Relaxed structures from a DFT study of these cases:
- an O vacancy with added 2 F near the interface of amorphous HfO2 on amorphous In2O3
- an O vacancy near the interface of amorphous HfO2 on amorphous In2O3

They can include metastable forms and reference structures, such as a clean host or a free molecule. Learned potentials proposed many of the starting structures, and made any amorphous part.

A periodic cell (F2Hf40In52O157), relaxed in r2SCAN:
251
Lattice="11 0 0 0 11 0 0 0 26.2338" pbc="T T T"
O 10.903 9.51 0.044
Hf 7.72 8.188 0.222
O 5.865 9.506 0.244
Hf 5.522 5.54 0.294
O 9.525 7.181 0.283
O 10.971 4.589 0.43
In 9.841 0.252 0.598
O 1.095 0.842 0.565
In 1.777 5.721 0.645
O 3.849 6.516 0.566
O 7.746 0.89 0.721
O 2.721 3.7 0.997
O 2.822 9.677 1.156
In 5.747 0.373 1.372
In 0.772 2.916 1.409
In 4.383 8.333 1.47
O 3.791 1.288 1.587
O 6.488 7.273 1.684
O 8.676 9.373 1.682
O 9.926 1.985 1.865
In 10.703 8.366 1.941
In 7.951 2.866 2.014
O 5.559 4.659 2.073
O 1.469 7.276 2.139
In 2.148 0.16 2.471
O 6.108 2.053 2.616
In 4.195 3.095 2.679
O 1.023 4.764 2.887
O 8.234 4.694 3.077
O 0.213 10.207 3.119
O 5.635 10.149 3.178
O 1.383 1.955 3.287
In 7.488 9.131 3.337
O 4.263 7.479 3.426
In 6.472 5.945 3.452
In 10.154 5.339 3.6
O 9.94 7.447 3.725
In 2.363 6.444 3.808
In 10.303 1.377 3.884
O 8.266 1.935 4.037
O 3.497 4.51 4.178
In 6.351 0.922 4.518
O 7.116 7.563 4.548
O 2.713 10.534 4.485
O 4.349 1.987 4.611
O 10.425 3.396 4.713
In 1.567 3.599 4.661
In 4.256 9.019 4.873
O 7.902 10.393 4.933
In 0.837 9.605 5.102
O 2.254 8.033 5.312
In 8.304 3.559 5.425
O 6.408 4.99 5.401
O 1.25 5.577 5.558
O 10.71 0.455 5.694
O 9.231 5.465 5.668
In 8.941 7.494 5.666
In 4.801 3.691 5.794
In 3.225 0.854 6.097
O 5.141 10.668 6.112
O 6.703 2.37 6.151
O 1.84 2.535 6.435
O 10.368 8.854 6.474
O 4.638 7.878 6.651
In 9.005 10.523 6.653
In 10.736 4.894 7.018
In 2.625 6.68 6.991
In 6.032 6.29 7.133
O 4.181 5.156 7.242
O 7.59 7.85 7.226
O 4.239 2.295 7.425
O 9.635 3.04 7.387
In 0.335 1.529 7.517
O 1.899 10.828 7.501
In 6.03 1.302 7.775
In 5.79 9.267 7.853
O 1.565 4.954 8.107
O 7.432 10.727 8.062
O 10.06 6.428 8.311
O 10.15 0.024 8.402
In 2.95 3.523 8.497
O 7.286 5.103 8.586
O 1.681 7.623 8.563
In 0.31 9.153 8.595
O 4.729 10.876 8.902
In 8.248 7.095 9.149
O 5.944 7.573 9.115
O 1.532 2.045 9.329
In 8.688 3.414 9.303
In 2.677 0.19 9.503
O 6.652 2.341 9.506
In 0.69 5.991 9.687
O 9.511 8.795 9.747
O 10.455 4.247 9.921
In 8.654 10.748 10.018
In 6.036 4.423 10.149
O 4.057 3.996 10.168
O 1.357 9.876 10.378
O 9.304 1.737 10.607
In 5.637 0.777 10.711
O 6.682 9.972 10.793
In 0.38 2.757 11.042
In 5.613 7.934 11.128
O 3.666 0.938 11.224
O 3.487 7.367 11.244
O 7.794 4.229 11.31
O 7.865 7.217 11.28
O 1.623 4.695 11.398
O 0.34 7.099 11.392
O 5.649 5.828 11.697
In 3.58 5.322 11.819
In 9.606 8.227 11.892
In 1.895 8.526 11.894
O 8.939 10.261 12.139
In 8.274 2.544 12.403
O 6.607 1.263 12.464
O 1.19 1.759 12.779
O 10.208 3.559 12.764
In 0.141 5.42 12.793
In 3.262 2.049 12.891
In 7.509 5.774 12.871
O 5.769 8.674 13.081
In 7.04 10.301 13.148
O 4.346 3.749 13.169
O 0.167 9.008 13.271
O 9.492 6.631 13.469
O 3.126 9.082 13.506
In 10.122 10.698 13.814
O 9.261 1.566 14.014
F 3.625 6.155 13.98
F 1.221 6.844 14.071
O 7.227 3.62 14.205
O 1.302 4.271 14.257
Hf 0.177 2.639 14.488
O 6.136 6.149 14.541
O 3.713 0.935 14.57
Hf 4.544 8.093 14.639
O 8.801 9.252 14.697
In 2.197 10.395 14.752
Hf 5.317 4.207 14.91
O 6.927 0.31 15.106
O 0.521 0.551 15.159
Hf 10.398 7.77 15.238
Hf 7.987 2.204 15.63
O 9.695 3.554 15.581
Hf 2.125 5.557 15.646
O 6.179 8.57 15.676
O 1.123 8.799 15.75
O 3.454 3.941 15.863
O 8.693 6.491 16.012
O 0.084 5.992 16.107
O 3.82 9.732 16.072
Hf 4.956 0.585 16.189
O 5.891 2.553 16.209
O 3.349 7.164 16.211
O 0.992 2.535 16.53
Hf 6.865 6.862 16.537
Hf 8.048 9.95 16.513
O 9.192 0.712 16.565
O 5.652 5.211 16.781
Hf 9.538 4.905 17.049
O 9.858 8.879 16.974
Hf 2.365 8.602 17.328
Hf 0.147 0.916 17.397
O 8.112 3.279 17.406
O 6.309 10.814 17.505
O 3.65 1.135 17.598
O 2.005 5.095 17.576
Hf 2.65 3.142 17.683
O 7.438 8.382 17.762
O 1.38 10.399 17.936
Hf 6.374 3.965 18.11
O 0.889 7.541 18.247
O 7.616 5.67 18.299
O 4.481 3.397 18.577
O 10.655 4.544 18.712
O 8.578 10.274 18.833
O 1.505 1.725 18.927
O 10.072 1.625 19.008
Hf 10.213 8.654 18.987
Hf 6.592 9.713 19.149
O 3.222 9.069 19.183
Hf 2.938 0.176 19.393
Hf 1.287 5.855 19.408
O 5.812 7.918 19.537
O 2.161 3.884 19.705
O 3.24 6.23 19.738
O 9.095 7.3 19.882
O 4.969 10.788 19.909
Hf 0.217 3.019 20.096
O 6.161 4.514 20.14
Hf 7.174 6.465 20.217
Hf 8.967 0.612 20.409
O 10.576 10.05 20.386
Hf 4.104 3.732 20.537
O 7.217 1.851 20.553
Hf 4.045 7.712 20.606
O 0.494 7.564 20.673
O 3.671 1.747 20.8
O 7.208 10.301 21.063
O 0.301 4.992 21.178
O 2.012 10.762 21.221
O 9.59 2.54 21.316
O 8.454 5.204 21.308
Hf 5.639 0.83 21.527
O 5.498 6.656 21.593
Hf 7.476 3.534 21.82
Hf 9.913 6.608 21.862
Hf 0.892 9.183 21.851
O 1.088 2.525 21.983
O 3.211 4.746 22.03
O 7.838 7.651 21.996
O 2.794 8.096 22.137
O 5.393 2.888 22.155
O 9.289 0.195 22.377
O 10.031 8.592 22.701
O 4.289 10.966 22.732
Hf 2.499 1.117 22.806
Hf 8.058 9.608 22.903
Hf 1.328 4.488 23.027
O 6.506 4.789 23.241
O 0.636 6.494 23.236
Hf 10.254 1.828 23.251
Hf 6.56 6.808 23.403
O 6.804 0.338 23.53
O 8.228 2.787 23.492
Hf 4.472 4.419 23.629
O 6.184 8.844 23.648
O 0.815 0.579 23.717
O 3.014 2.843 23.834
O 9.177 6.329 23.904
O 1.185 9.04 23.91
O 10.759 3.693 24.006
O 4.63 6.43 24.088
Hf 2.66 7.316 24.09
O 2.509 5.245 24.522
Hf 5.051 10.325 24.532
Hf 10.484 7.9 24.73
O 8.597 9.069 24.832
O 3.137 0.442 24.86
O 9.398 1.156 25.005
O 3.565 8.929 24.958
Hf 7.46 1.787 25.083
In 9.404 4.777 25.325
O 4.983 3.898 25.53
O 6.921 6.579 25.466
O 5.497 1.156 25.572
Hf 1.831 10.097 25.617
O 1.283 7.363 25.652
In 3.553 2.255 25.877
O 7.869 3.599 26.173

A periodic cell (F2Hf40In52O157, charge +1, net moment 1 μB), relaxed in r2SCAN:
251
Lattice="11 0 0 0 11 0 0 0 26.2338" pbc="T T T"
O 10.877 9.499 0.001
Hf 7.724 8.137 0.205
Hf 5.662 5.439 0.33
O 9.535 7.15 0.255
O 5.832 9.45 0.277
O 10.998 4.578 0.411
In 1.842 5.678 0.502
O 3.953 6.395 0.513
In 9.828 0.24 0.629
O 1.058 0.831 0.574
O 7.724 0.896 0.744
O 2.725 3.668 0.99
O 2.778 9.667 1.109
In 5.727 0.329 1.398
In 0.763 2.908 1.416
In 4.283 8.261 1.354
O 3.78 1.26 1.595
O 6.576 7.12 1.625
O 8.672 9.354 1.651
O 9.906 1.987 1.908
In 10.749 8.301 1.865
O 1.54 7.204 2.037
In 7.923 2.852 2.054
O 5.621 4.564 2.112
In 2.123 0.135 2.454
O 6.104 1.989 2.664
In 4.204 3.048 2.694
O 1.016 4.714 2.904
O 0.22 10.137 3.059
O 8.243 4.662 3.166
O 5.632 10.162 3.249
O 1.362 1.925 3.298
In 7.501 9.182 3.314
O 4.298 7.47 3.35
In 6.452 5.949 3.455
In 10.175 5.32 3.625
In 2.392 6.4 3.74
O 10.03 7.432 3.706
In 10.294 1.413 3.938
O 8.261 1.948 4.098
O 3.522 4.502 4.156
O 7.135 7.588 4.49
O 2.688 10.527 4.509
In 6.345 0.921 4.582
In 1.608 3.569 4.648
O 4.329 1.984 4.653
O 10.447 3.41 4.819
In 4.261 9.023 4.817
In 0.798 9.53 5.021
O 7.907 10.388 4.953
O 2.267 8 5.228
In 8.259 3.615 5.42
O 6.401 5.019 5.416
O 1.29 5.554 5.547
In 8.937 7.514 5.593
O 10.729 0.411 5.697
O 9.256 5.495 5.716
In 4.803 3.694 5.815
In 3.201 0.839 6.137
O 6.686 2.399 6.206
O 5.112 10.683 6.175
O 1.829 2.534 6.446
O 10.383 8.818 6.475
O 4.628 7.906 6.625
In 9.008 10.486 6.672
In 2.622 6.69 6.939
In 10.801 4.805 6.951
In 6.015 6.324 7.148
O 4.166 5.178 7.221
O 7.629 7.83 7.194
O 9.641 3.043 7.44
In 0.321 1.549 7.529
O 4.215 2.306 7.463
O 1.892 10.88 7.637
In 6.014 1.345 7.858
In 5.708 9.322 7.88
O 1.552 4.961 8.124
O 7.412 10.739 8.079
O 10.128 0.062 8.405
In 2.962 3.562 8.524
O 10.035 6.166 8.476
O 1.617 7.623 8.488
O 7.25 5.138 8.605
In 0.426 9.29 8.598
O 4.704 10.938 9.017
In 8.222 7.145 9.123
O 5.957 7.634 9.105
In 8.633 3.461 9.284
O 1.465 2.155 9.366
In 2.662 0.348 9.641
O 6.629 2.377 9.585
O 9.579 8.789 9.646
In 0.838 6.028 9.752
O 10.324 4.472 9.961
In 8.643 10.775 9.981
O 4.043 4.199 10.144
In 6.03 4.487 10.213
O 1.4 9.927 10.438
O 9.353 1.844 10.593
In 5.589 0.8 10.844
O 6.686 9.986 10.839
In 0.327 2.878 11.082
O 3.573 7.465 11.13
O 7.915 7.312 11.212
In 5.669 8.007 11.166
O 3.63 1.222 11.315
O 7.812 4.27 11.311
O 1.613 4.673 11.403
O 0.473 7.138 11.433
In 3.595 5.45 11.835
O 5.706 5.913 11.775
In 9.724 8.262 11.787
In 2.015 8.57 11.931
O 9.075 10.29 12.013
In 8.3 2.587 12.405
O 6.753 1.188 12.465
O 0.997 1.643 12.771
O 10.234 3.727 12.819
In 7.694 5.872 12.76
In 3.048 2.313 13.022
In 0.287 5.553 13.01
O 4.352 3.894 13.182
O 5.851 8.671 13.191
In 7.201 10.263 13.177
O 0.236 9.005 13.293
F 2.337 6.493 13.393
O 9.539 6.825 13.411
O 3.211 9.257 13.497
In 10.342 10.863 13.547
O 9.287 1.602 14.002
O 7.17 3.398 14.133
O 1.581 4.01 14.196
F 4.437 6.174 14.395
O 3.669 1.117 14.614
Hf 0.142 2.68 14.559
O 8.8 9.447 14.606
O 6.914 5.908 14.674
Hf 4.554 8.325 14.778
In 2.253 10.53 14.795
Hf 5.481 4.295 14.859
O 6.897 0.391 15.137
O 0.514 6.273 15.105
O 0.505 0.593 15.169
Hf 10.451 8 15.166
Hf 2.391 5.558 15.508
Hf 7.974 2.226 15.617
O 9.673 3.66 15.6
O 1.218 8.885 15.665
O 6.273 8.504 15.798
O 3.586 3.934 15.916
O 3.909 9.85 16.055
Hf 4.952 0.721 16.198
O 3.308 7.285 16.201
O 5.922 2.654 16.281
O 9.159 6.606 16.324
Hf 7.13 6.852 16.504
Hf 8.066 10.092 16.473
O 9.158 0.838 16.58
O 0.91 2.529 16.578
O 5.696 5.365 16.748
O 10.01 9.323 16.86
Hf 9.427 4.785 17.233
Hf 0.113 0.855 17.4
O 1.796 5.136 17.367
Hf 2.222 8.56 17.372
O 8.072 3.278 17.458
O 6.252 10.772 17.479
O 3.666 1.225 17.627
Hf 2.591 3.192 17.641
O 7.809 8.416 17.792
O 1.509 10.461 17.836
Hf 6.283 4.016 18.05
O 0.648 7.533 18.122
O 7.663 5.64 18.276
O 4.418 3.485 18.557
O 10.632 4.501 18.75
Hf 9.888 8.659 18.803
O 8.493 10.423 18.801
O 1.496 1.724 18.934
O 10.076 1.612 19.034
O 3.169 9.094 19.148
Hf 6.576 9.714 19.121
O 5.834 7.873 19.345
Hf 2.928 0.195 19.358
Hf 1.208 5.873 19.368
O 3.142 6.337 19.548
O 2.137 3.941 19.629
O 9.059 7.231 19.911
O 4.956 10.734 19.921
Hf 0.236 2.975 20.125
O 6.139 4.495 20.112
Hf 7.147 6.438 20.223
O 10.502 9.934 20.235
Hf 8.949 0.628 20.424
Hf 4.095 3.691 20.527
Hf 4.028 7.734 20.483
O 7.205 1.825 20.584
O 0.516 7.445 20.643
O 3.674 1.728 20.772
O 7.198 10.265 21.052
O 0.283 4.934 21.173
O 1.933 10.781 21.189
O 9.583 2.514 21.345
O 8.437 5.157 21.285
Hf 5.63 0.798 21.538
O 5.472 6.705 21.487
Hf 0.849 9.129 21.714
Hf 7.454 3.514 21.832
Hf 9.909 6.55 21.833
O 1.096 2.494 21.978
O 3.198 4.744 21.979
O 7.802 7.61 22
O 2.791 8.112 22.023
O 5.374 2.865 22.157
O 9.33 0.144 22.372
O 10.019 8.543 22.63
O 4.26 10.947 22.73
Hf 2.469 1.081 22.812
Hf 8.058 9.575 22.882
Hf 1.324 4.458 23.011
O 6.454 4.815 23.179
O 0.68 6.48 23.188
Hf 10.231 1.807 23.287
Hf 6.458 6.836 23.363
O 6.791 0.35 23.517
O 8.208 2.81 23.527
Hf 4.443 4.41 23.614
O 6.164 8.865 23.632
O 0.811 0.619 23.812
O 2.996 2.833 23.808
O 1.165 9.061 23.806
O 9.254 6.288 23.891
O 4.542 6.456 23.929
O 10.764 3.672 24.003
Hf 2.625 7.33 23.974
O 2.5 5.237 24.514
Hf 5.028 10.319 24.53
Hf 10.485 7.884 24.67
O 8.592 9.021 24.792
O 3.136 0.437 24.862
O 3.535 8.916 24.916
O 9.357 1.147 25.028
Hf 7.428 1.788 25.102
In 9.412 4.763 25.331
O 6.899 6.57 25.385
O 5.005 3.867 25.493
O 5.488 1.119 25.594
O 1.296 7.391 25.593
Hf 1.783 10.094 25.553
In 3.55 2.241 25.871
O 7.816 3.649 26.214

A periodic cell (F2Hf40In52O157, charge +2), relaxed in r2SCAN:
251
Lattice="11 0 0 0 11 0 0 0 26.2338" pbc="T T T"
O 10.881 9.49 0.008
Hf 7.721 8.144 0.201
Hf 5.623 5.455 0.331
O 9.528 7.152 0.265
O 5.844 9.47 0.258
O 0.002 4.567 0.414
In 1.853 5.658 0.472
O 3.927 6.423 0.531
In 9.823 0.231 0.617
O 1.07 0.814 0.574
O 7.728 0.893 0.738
O 2.722 3.663 0.992
O 2.76 9.609 1.146
In 5.739 0.338 1.391
In 0.764 2.883 1.391
In 4.355 8.277 1.389
O 3.784 1.251 1.59
O 6.524 7.174 1.638
O 8.664 9.354 1.657
O 9.908 1.976 1.889
In 10.711 8.32 1.879
In 7.929 2.857 2.044
O 5.596 4.58 2.111
O 1.466 7.137 2.055
In 2.131 0.132 2.457
O 6.108 1.998 2.657
In 4.197 3.045 2.696
O 1.001 4.758 2.908
O 8.238 4.691 3.094
O 0.214 10.156 3.065
O 5.621 10.149 3.227
O 1.377 1.95 3.278
In 7.491 9.172 3.323
O 4.271 7.476 3.376
In 6.469 5.94 3.453
In 10.14 5.345 3.613
O 10.021 7.457 3.721
In 2.399 6.413 3.776
In 10.295 1.403 3.91
O 8.263 1.973 4.094
O 3.501 4.495 4.161
O 7.145 7.574 4.499
O 2.681 10.539 4.506
In 6.34 0.927 4.574
O 4.335 1.983 4.65
O 10.446 3.415 4.746
In 1.59 3.582 4.659
In 4.247 9.031 4.833
O 7.9 10.409 4.941
In 0.794 9.557 5.036
O 2.25 8.015 5.253
O 6.408 5.003 5.411
In 8.275 3.597 5.461
O 1.285 5.564 5.553
In 8.944 7.52 5.626
O 10.722 0.442 5.688
O 9.244 5.491 5.68
In 4.801 3.692 5.815
In 3.202 0.844 6.138
O 6.687 2.384 6.208
O 5.106 10.673 6.164
O 1.834 2.542 6.441
O 10.37 8.857 6.477
O 4.617 7.899 6.635
In 8.997 10.525 6.666
In 10.777 4.891 6.986
In 2.631 6.699 6.964
In 6.021 6.324 7.133
O 4.177 5.178 7.224
O 7.592 7.869 7.183
O 9.629 3.082 7.391
In 0.326 1.567 7.524
O 4.212 2.309 7.463
O 1.886 10.873 7.616
In 6.011 1.351 7.866
In 5.721 9.322 7.863
O 1.564 4.99 8.123
O 7.41 10.751 8.086
O 10.125 0.092 8.396
O 10.068 6.347 8.37
In 2.957 3.571 8.526
O 1.634 7.639 8.523
O 7.28 5.151 8.591
In 0.404 9.292 8.588
O 4.712 10.94 9.017
In 8.252 7.169 9.094
O 5.967 7.647 9.111
In 8.655 3.459 9.284
O 1.487 2.141 9.352
In 2.666 0.335 9.622
O 6.63 2.396 9.586
In 0.738 6.012 9.734
O 9.57 8.834 9.666
O 10.41 4.335 9.92
In 8.646 10.796 9.99
O 4.062 4.194 10.139
In 6.048 4.506 10.189
O 1.396 9.926 10.428
O 9.321 1.82 10.603
In 5.577 0.828 10.842
O 6.677 10.015 10.869
In 0.341 2.852 11.084
O 3.583 7.466 11.115
O 7.917 7.315 11.196
In 5.688 8.019 11.159
O 3.619 1.218 11.312
O 7.826 4.29 11.307
O 1.62 4.671 11.412
O 0.459 7.131 11.428
In 3.591 5.439 11.817
O 5.701 5.921 11.768
In 9.719 8.273 11.79
In 2.003 8.565 11.913
O 9.057 10.293 12.035
In 8.311 2.598 12.404
O 6.742 1.206 12.471
O 1 1.644 12.773
O 10.235 3.728 12.836
In 7.699 5.884 12.754
In 3.049 2.313 13.018
In 0.297 5.55 13.003
O 4.352 3.896 13.179
O 5.85 8.66 13.191
In 7.188 10.267 13.183
O 0.235 9 13.293
F 2.352 6.495 13.384
O 9.537 6.824 13.409
O 3.2 9.244 13.487
In 10.321 10.846 13.577
O 9.284 1.599 14.006
O 7.165 3.38 14.128
O 1.586 4.006 14.199
F 4.444 6.167 14.409
O 3.675 1.111 14.608
Hf 0.142 2.678 14.559
O 8.794 9.431 14.613
O 6.922 5.879 14.669
Hf 4.541 8.317 14.773
In 2.251 10.53 14.779
Hf 5.475 4.281 14.86
O 6.898 0.378 15.135
O 0.522 6.271 15.095
O 0.509 0.593 15.17
Hf 10.435 7.977 15.161
Hf 2.393 5.55 15.508
Hf 7.979 2.214 15.624
O 9.666 3.647 15.608
O 1.198 8.894 15.672
O 6.264 8.479 15.79
O 3.588 3.923 15.914
O 3.9 9.844 16.049
Hf 4.949 0.714 16.199
O 3.289 7.29 16.191
O 5.925 2.643 16.28
O 9.156 6.581 16.316
Hf 7.13 6.836 16.503
Hf 8.066 10.081 16.476
O 9.165 0.82 16.579
O 0.911 2.535 16.58
O 5.697 5.352 16.747
O 10.002 9.276 16.861
Hf 9.423 4.77 17.246
Hf 0.119 0.865 17.405
O 1.806 5.134 17.369
Hf 2.227 8.566 17.378
O 8.072 3.259 17.469
O 6.253 10.76 17.476
O 3.662 1.216 17.626
Hf 2.593 3.188 17.649
O 7.8 8.404 17.781
O 1.497 10.455 17.847
Hf 6.284 4.006 18.055
O 0.662 7.53 18.129
O 7.664 5.63 18.278
O 4.42 3.477 18.559
O 10.639 4.5 18.755
Hf 9.91 8.65 18.824
O 8.503 10.406 18.799
O 1.501 1.725 18.936
O 10.078 1.611 19.033
O 3.176 9.09 19.148
Hf 6.58 9.707 19.123
Hf 2.932 0.192 19.366
Hf 1.217 5.87 19.373
O 5.84 7.866 19.352
O 2.142 3.939 19.634
O 3.151 6.332 19.559
O 9.058 7.231 19.912
O 4.961 10.727 19.922
Hf 0.238 2.974 20.13
O 6.138 4.492 20.115
Hf 7.148 6.431 20.23
O 10.508 9.935 20.247
Hf 8.951 0.624 20.422
Hf 4.097 3.688 20.53
Hf 4.034 7.733 20.491
O 7.207 1.821 20.581
O 0.511 7.449 20.645
O 3.678 1.724 20.771
O 7.205 10.259 21.05
O 0.289 4.936 21.18
O 1.938 10.777 21.192
O 9.587 2.51 21.343
O 8.443 5.152 21.285
Hf 5.634 0.794 21.54
O 5.476 6.705 21.499
Hf 0.852 9.129 21.727
Hf 7.46 3.509 21.83
Hf 9.909 6.549 21.839
O 1.101 2.493 21.98
O 3.203 4.742 21.986
O 7.809 7.603 22.004
O 2.792 8.107 22.03
O 5.378 2.862 22.159
O 9.331 0.142 22.37
O 10.021 8.542 22.638
O 4.261 10.945 22.731
Hf 2.472 1.077 22.816
Hf 8.059 9.574 22.881
Hf 1.328 4.454 23.013
O 6.463 4.809 23.183
O 0.681 6.479 23.197
Hf 10.236 1.802 23.284
Hf 6.471 6.828 23.375
O 6.792 0.343 23.509
O 8.217 2.805 23.523
Hf 4.453 4.401 23.613
O 6.17 8.857 23.635
O 0.814 0.611 23.807
O 3.002 2.828 23.813
O 1.169 9.054 23.818
O 9.25 6.287 23.898
O 4.553 6.447 23.947
O 10.771 3.668 24.01
Hf 2.636 7.329 23.979
O 2.502 5.234 24.519
Hf 5.034 10.318 24.528
Hf 10.484 7.882 24.677
O 8.596 9.024 24.798
O 3.137 0.424 24.874
O 3.541 8.913 24.921
O 9.363 1.138 25.021
Hf 7.435 1.786 25.097
In 9.409 4.754 25.329
O 6.898 6.564 25.405
O 4.995 3.876 25.502
O 5.492 1.129 25.584
O 1.299 7.386 25.603
Hf 1.797 10.072 25.568
In 3.558 2.235 25.87
O 7.827 3.63 26.201

A periodic cell (F2Hf40In52O157), relaxed in r2SCAN:
251
Lattice="11 0 0 0 11 0 0 0 26.2338" pbc="T T T"
O 10.883 9.496 0.012
Hf 7.716 8.143 0.22
Hf 5.535 5.51 0.311
O 9.525 7.168 0.285
O 5.834 9.482 0.259
O 10.973 4.575 0.402
O 3.851 6.476 0.536
In 9.835 0.236 0.639
O 1.062 0.847 0.562
In 1.779 5.705 0.617
O 7.732 0.866 0.746
O 2.709 3.687 0.99
O 2.784 9.695 1.116
In 5.724 0.359 1.387
In 0.753 2.914 1.406
In 4.309 8.311 1.423
O 3.777 1.287 1.591
O 6.461 7.214 1.636
O 8.655 9.347 1.676
O 9.896 1.993 1.891
In 10.711 8.343 1.904
In 7.924 2.886 2.034
O 5.565 4.631 2.088
O 1.5 7.277 2.095
In 2.115 0.169 2.451
O 6.095 2.039 2.629
In 4.181 3.09 2.687
O 1.005 4.776 2.88
O 8.251 4.759 2.986
O 0.183 10.214 3.061
O 5.606 10.193 3.231
O 1.361 1.973 3.288
In 7.47 9.21 3.341
In 6.496 5.956 3.435
O 4.237 7.529 3.404
In 10.141 5.355 3.601
In 2.35 6.468 3.8
O 10.041 7.478 3.755
In 10.275 1.448 3.92
O 8.238 2.034 4.089
O 3.489 4.532 4.163
O 7.162 7.59 4.489
O 2.657 10.589 4.51
In 6.325 0.98 4.566
O 4.333 2.019 4.643
In 1.568 3.626 4.653
O 10.426 3.443 4.763
In 4.21 9.077 4.851
O 7.883 10.469 4.936
In 0.766 9.606 5.03
O 2.217 8.074 5.287
O 6.405 5.033 5.402
In 8.29 3.599 5.526
O 1.269 5.607 5.56
O 10.702 0.493 5.7
O 9.215 5.506 5.653
In 8.954 7.538 5.651
In 4.788 3.743 5.801
In 3.185 0.893 6.148
O 6.679 2.409 6.218
O 5.075 10.712 6.173
O 1.82 2.593 6.452
O 10.352 8.918 6.472
O 4.595 7.946 6.635
In 8.974 10.566 6.67
In 10.747 4.96 6.994
In 2.6 6.766 7.001
In 6.004 6.375 7.129
O 4.156 5.23 7.216
O 7.572 7.924 7.17
O 4.208 2.367 7.446
O 9.629 3.132 7.438
In 0.316 1.612 7.543
O 1.879 10.941 7.648
In 5.996 1.408 7.89
In 5.699 9.376 7.87
O 1.537 5.055 8.141
O 7.385 10.797 8.076
O 10.041 6.459 8.288
O 10.101 0.137 8.4
In 2.938 3.633 8.493
O 7.276 5.18 8.581
O 1.651 7.723 8.575
In 0.382 9.338 8.592
O 4.686 0.017 9.047
In 8.247 7.205 9.076
O 5.925 7.684 9.077
O 1.499 2.201 9.376
In 8.693 3.515 9.364
O 6.643 2.428 9.599
In 2.664 0.413 9.676
In 0.641 6.096 9.707
O 9.557 8.879 9.678
In 8.614 10.844 10.002
O 4.045 4.171 10.129
O 10.411 4.394 10.05
In 6.035 4.519 10.155
O 1.334 10.04 10.461
O 9.346 1.84 10.644
O 6.663 10.043 10.822
In 5.592 0.873 10.892
In 0.37 2.888 11.116
O 3.532 7.508 11.137
In 5.64 8.084 11.12
O 7.875 7.345 11.173
O 3.632 1.226 11.436
O 7.776 4.313 11.367
O 1.616 4.773 11.507
O 0.439 7.181 11.462
O 5.66 5.979 11.644
In 3.587 5.476 11.777
In 9.658 8.269 11.801
In 1.982 8.639 11.867
O 9.059 10.284 12.032
O 6.872 1.213 12.429
In 8.342 2.667 12.487
O 0.959 1.579 12.775
In 7.514 5.949 12.77
O 10.264 3.666 12.911
In 0.171 5.521 12.939
In 3.124 2.297 13.204
O 4.294 4.042 13.206
O 5.835 8.735 13.158
In 7.234 10.294 13.211
In 10.483 -0.001 13.316
O 0.222 9.046 13.327
O 9.422 6.791 13.392
O 3.155 9.183 13.493
F 3.489 6.469 13.884
O 9.286 1.569 14.053
O 1.625 3.925 14.243
F 5.209 2.02 14.304
O 7.36 3.563 14.307
O 6.325 6.073 14.515
Hf 0.179 2.605 14.625
O 8.754 9.317 14.62
Hf 4.569 8.225 14.71
O 0.672 6.351 14.801
In 2.122 10.337 14.85
O 3.174 1.071 14.881
Hf 5.471 4.086 14.885
Hf 10.393 8.012 15.108
O 6.937 0.331 15.152
O 0.381 0.477 15.202
Hf 2.363 5.463 15.551
Hf 8.035 2.162 15.706
O 9.769 3.592 15.711
O 1.217 8.7 15.747
O 6.291 8.464 15.784
O 3.62 3.873 15.957
O 3.948 9.754 15.977
Hf 4.909 0.719 16.079
O 9.106 6.485 16.181
O 3.432 7.127 16.264
O 6.045 2.544 16.488
Hf 7.1 6.791 16.451
Hf 8.029 9.999 16.455
O 0.951 2.415 16.619
O 9.143 0.748 16.651
O 5.801 5.207 16.714
O 9.996 9.22 16.855
Hf 9.435 4.742 17.297
Hf 0.131 0.742 17.39
O 1.719 5.05 17.359
Hf 2.296 8.426 17.401
O 6.197 10.688 17.441
O 3.716 1.178 17.645
O 8.176 3.214 17.572
Hf 2.621 3.079 17.673
O 7.781 8.311 17.782
O 1.565 10.36 17.812
Hf 6.343 3.919 18.097
O 0.671 7.456 18.165
O 7.671 5.607 18.285
O 4.436 3.475 18.581
O 10.632 4.443 18.812
Hf 9.887 8.598 18.805
O 8.48 10.325 18.81
O 10.112 1.515 19.046
O 1.526 1.63 18.958
Hf 6.547 9.668 19.089
O 3.199 9.015 19.183
Hf 2.957 0.123 19.349
Hf 1.21 5.807 19.413
O 5.83 7.822 19.396
O 3.148 6.278 19.546
O 2.146 3.869 19.633
O 9.099 7.154 19.915
O 4.964 10.696 19.928
Hf 0.253 2.894 20.13
O 6.168 4.447 20.153
Hf 7.163 6.396 20.23
O 10.52 9.86 20.228
Hf 8.944 0.569 20.412
Hf 4.111 3.638 20.545
Hf 4.037 7.648 20.53
O 7.21 1.784 20.569
O 0.551 7.377 20.697
O 3.681 1.68 20.788
O 7.194 10.224 21.047
O 0.305 4.878 21.205
O 1.956 10.715 21.199
O 9.589 2.461 21.335
O 8.449 5.118 21.316
Hf 5.646 0.747 21.544
O 5.49 6.632 21.535
Hf 0.863 9.078 21.736
Hf 7.465 3.468 21.832
Hf 9.923 6.503 21.859
O 1.101 2.434 21.988
O 3.214 4.713 21.982
O 7.814 7.58 21.99
O 2.804 8.035 22.073
O 5.389 2.817 22.171
O 9.343 0.09 22.354
O 10.026 8.501 22.646
O 4.271 10.899 22.73
Hf 2.49 1.035 22.808
Hf 8.055 9.536 22.875
Hf 1.338 4.413 23.035
O 6.481 4.755 23.216
O 0.642 6.416 23.247
Hf 10.244 1.75 23.276
Hf 6.523 6.775 23.394
O 6.799 0.294 23.507
O 8.232 2.744 23.512
Hf 4.458 4.381 23.623
O 6.171 8.806 23.643
O 0.83 0.557 23.81
O 2.996 2.805 23.807
O 1.168 9.004 23.829
O 9.192 6.265 23.905
O 10.77 3.614 24.008
O 4.599 6.409 24.021
Hf 2.64 7.285 24.036
O 2.521 5.207 24.508
Hf 5.042 10.284 24.539
Hf 10.479 7.853 24.698
O 8.585 8.995 24.797
O 3.151 0.419 24.862
O 3.534 8.9 24.928
O 9.373 1.077 25.01
Hf 7.449 1.742 25.099
In 9.4 4.709 25.304
O 6.911 6.54 25.439
O 4.977 3.874 25.522
O 5.494 1.121 25.571
O 1.281 7.353 25.622
Hf 1.788 10.086 25.551
In 3.539 2.237 25.873
O 7.857 3.559 26.17
